Relaxed surfaces of Nb2TiHf (F-43m)

Miller indices refer to the conventional cell with roughly a = 6.6 Å. A slab's termination, or an adsorbate's site, needn't be the most stable one. Unless it was free, the lattice is the bulk crystal's, which may come from another functional.

A (110) slab (7 Hf, 14 Nb and 7 Ti atoms), relaxed in PBEsol:
28
Lattice="4.679 0 0 0 6.6171 0 0 0 29.0371" pbc="T T F"
Hf 2.34 4.943 7.412
Ti 0 3.238 7.58
Nb 0 0.02 7.701
Nb 2.34 1.649 7.698
Ti 2.34 6.584 9.736
Nb 2.34 3.33 9.795
Nb 0 4.957 9.795
Hf 0 1.656 9.915
Nb 2.34 1.67 12.187
Ti 0 3.368 12.205
Hf 2.34 4.971 12.168
Nb 0 6.582 12.216
Ti 2.34 0.047 14.519
Hf 0 1.667 14.519
Nb 2.34 3.304 14.519
Nb 0 4.995 14.519
Ti 0 3.368 16.832
Nb 0 6.582 16.821
Nb 2.34 1.67 16.85
Hf 2.34 4.971 16.87
Hf 0 1.656 19.122
Nb 2.34 3.33 19.242
Nb 0 4.957 19.242
Ti 2.34 6.584 19.301
Nb 0 0.02 21.336
Nb 2.34 1.649 21.339
Ti 0 3.238 21.457
Hf 2.34 4.943 21.625

A (100) slab (5 Hf, 10 Nb and 5 Ti atoms), relaxed in PBEsol with the first 8 atoms held:
20
Lattice="4.679 0 0 0 4.679 0 0 0 29.8885" pbc="T T F"
Nb 0 0 12.463
Ti 2.34 2.34 12.463
Hf 2.34 0 14.117
Nb 0 2.34 14.117
Ti 0 0 15.771
Nb 2.34 2.34 15.771
Nb 2.34 0 17.426
Hf 0 2.34 17.426
Hf 2.34 0 7.51
Nb 0 2.34 7.708
Ti 0 0 9.13
Nb 2.34 2.34 9.112
Nb 2.34 0 10.777
Hf 0 2.34 10.765
Nb 0 0 19.095
Ti 2.34 2.34 19.169
Hf 2.34 0 20.721
Nb 0 2.34 20.767
Nb 2.34 2.34 22.192
Ti 0 0 22.263

A (210) slab (14 Hf, 28 Nb and 14 Ti atoms), relaxed in PBEsol:
56
Lattice="6.6171 0 0 0 14.7964 0 0 0 25.3574" pbc="T T F"
Ti 3.249 4.46 7.784
Nb 0.057 4.382 7.884
Hf 1.671 2.14 8.173
Nb 4.941 2.334 8.41
Hf 4.968 9.713 8.382
Nb 1.619 9.552 8.57
Ti 3.431 0.018 9.009
Ti 0.06 7.399 8.978
Nb 6.528 0.061 9.102
Nb 3.295 7.498 9.095
Hf 1.657 12.521 9.443
Nb 1.66 5.16 9.776
Hf 4.971 5.21 9.831
Nb 4.939 12.634 9.766
Ti 0.009 2.92 10.397
Nb 3.313 2.944 10.435
Ti 3.267 10.326 10.469
Nb 0 10.35 10.467
Nb 1.654 0.711 11.101
Nb 4.971 8.169 11.141
Hf 4.959 0.713 11.232
Hf 1.633 8.181 11.279
Ti 0.062 13.277 11.738
Nb 3.239 13.263 11.791
Nb 0.041 5.945 11.978
Ti 3.278 5.968 11.958
Hf 1.681 3.699 12.679
Nb 4.977 3.699 12.679
Nb 1.632 11.097 12.679
Hf 4.952 11.097 12.679
Ti 3.278 1.43 13.399
Nb 0.041 1.453 13.38
Ti 0.062 8.918 13.619
Nb 3.239 8.931 13.567
Hf 4.959 6.685 14.126
Hf 1.633 14.014 14.079
Nb 4.971 14.026 14.216
Nb 1.654 6.687 14.257
Nb 3.313 4.455 14.923
Nb 0 11.844 14.891
Ti 3.267 11.869 14.888
Ti 0.009 4.478 14.96
Hf 4.971 2.189 15.527
Nb 1.66 2.239 15.581
Nb 4.939 9.56 15.591
Hf 1.657 9.673 15.915
Nb 6.528 7.337 16.255
Ti 3.431 7.38 16.349
Nb 3.295 14.697 16.262
Ti 0.06 -0.001 16.38
Nb 1.619 12.642 16.788
Nb 4.941 5.064 16.948
Hf 4.968 12.482 16.976
Hf 1.671 5.258 17.184
Nb 0.057 3.017 17.474
Ti 3.249 2.938 17.574

A (310) slab (10 Hf, 20 Nb and 10 Ti atoms), relaxed in PBEsol:
40
Lattice="6.6171 0 0 0 10.4626 0 0 0 24.4163" pbc="T T F"
Hf 4.953 5.453 7.615
Ti 3.296 0.194 7.704
Nb 0.044 0.128 7.821
Nb 1.629 5.254 7.833
Hf 1.692 8.342 8.351
Ti 0.008 3.205 8.517
Nb 3.338 3.304 8.601
Nb 4.936 8.548 8.574
Nb 1.666 1.07 9.592
Nb 0.008 6.318 9.593
Ti 3.261 6.289 9.635
Hf 4.975 1.11 9.692
Ti 0.057 9.426 10.488
Nb 3.291 9.433 10.525
Nb 4.951 4.22 10.571
Hf 1.622 4.242 10.663
Nb 0.096 2.066 11.716
Ti 3.182 2.099 11.673
Nb 1.64 7.363 11.657
Hf 4.982 7.429 11.662
Ti 6.491 5.224 12.743
Nb 3.405 5.258 12.7
Hf 1.673 10.358 12.754
Nb 4.948 10.424 12.759
Nb 1.643 3.104 13.846
Hf 4.93 3.082 13.753
Ti 3.366 8.361 13.928
Nb 6.6 8.354 13.891
Hf 1.666 6.214 14.724
Nb 3.316 1.006 14.823
Ti 6.569 1.035 14.781
Nb 4.974 6.254 14.824
Nb 0.03 4.02 15.816
Nb 1.628 9.238 15.843
Ti 3.317 4.119 15.9
Hf 5.001 9.444 16.065
Nb 4.937 2.07 16.584
Nb 3.353 7.196 16.596
Ti 6.604 7.13 16.712
Hf 1.645 1.871 16.802

A (100) slab (20 Hf, 40 Nb and 20 Ti atoms), relaxed in PBEsol:
80
Lattice="6.6171 0 0 0 13.2343 0 0 0 31.5428" pbc="T T F"
Ti 3.32 0.174 7.726
Ti 6.606 3.134 7.726
Nb 6.604 0.116 7.858
Nb 3.322 3.193 7.858
Hf 1.625 5.165 8.971
Hf 1.684 11.378 8.971
Hf 4.963 8.271 9.066
Nb 5.024 4.906 9.156
Nb 4.902 11.637 9.156
Nb 1.654 1.654 9.256
Hf 4.963 1.654 9.444
Nb 1.654 8.271 9.383
Ti 3.229 3.472 10.72
Nb 3.347 6.673 10.748
Nb 6.579 9.87 10.748
Ti 0.079 13.071 10.72
Nb 0.069 3.451 10.789
Ti 6.595 6.664 10.784
Ti 3.331 9.878 10.784
Nb 3.24 13.092 10.789
Hf 1.654 1.654 12.438
Hf 1.654 8.271 12.436
Nb 4.963 8.271 12.366
Nb 4.963 1.654 12.539
Nb 1.658 4.986 12.464
Hf 4.944 4.962 12.451
Nb 1.65 11.556 12.464
Hf 4.982 11.581 12.451
Ti 0.003 3.319 14.113
Nb 3.297 3.311 14.121
Ti 3.323 6.647 14.115
Nb 6.595 6.623 14.117
Nb 3.331 9.92 14.117
Ti 6.603 9.895 14.115
Nb 0.012 13.232 14.121
Ti 3.305 13.223 14.113
Hf 4.963 1.654 15.723
Nb 1.654 1.654 15.784
Hf 1.662 4.963 15.771
Nb 4.949 4.963 15.771
Nb 1.654 8.271 15.759
Hf 4.963 8.271 15.819
Hf 1.646 11.58 15.771
Nb 4.977 11.58 15.771
Nb 3.331 0.005 17.426
Ti 6.603 0.03 17.428
Ti 3.323 3.278 17.428
Nb 6.595 3.303 17.426
Ti 0.003 6.606 17.43
Nb 3.297 6.615 17.422
Nb 0.012 9.928 17.422
Ti 3.305 9.937 17.43
Nb 4.963 8.271 19.004
Hf 1.654 1.654 19.107
Nb 1.658 4.939 19.079
Hf 4.944 4.964 19.092
Hf 1.654 8.271 19.105
Nb 1.65 11.604 19.079
Hf 4.982 11.579 19.092
Nb 4.963 1.654 19.177
Ti 3.331 0.047 20.759
Nb 6.579 0.056 20.795
Nb 3.347 3.253 20.795
Ti 6.595 3.261 20.759
Nb 0.069 6.475 20.754
Ti 3.229 6.454 20.823
Ti 0.079 10.089 20.823
Nb 3.24 10.068 20.754
Hf 4.963 8.271 22.099
Nb 1.654 1.654 22.16
Nb 1.654 8.271 22.287
Nb 5.024 5.02 22.387
Nb 4.902 11.523 22.387
Hf 4.963 1.654 22.477
Hf 1.625 4.761 22.572
Hf 1.684 11.782 22.572
Nb 3.322 6.733 23.684
Nb 6.604 9.81 23.684
Ti 6.606 6.792 23.816
Ti 3.32 9.751 23.816
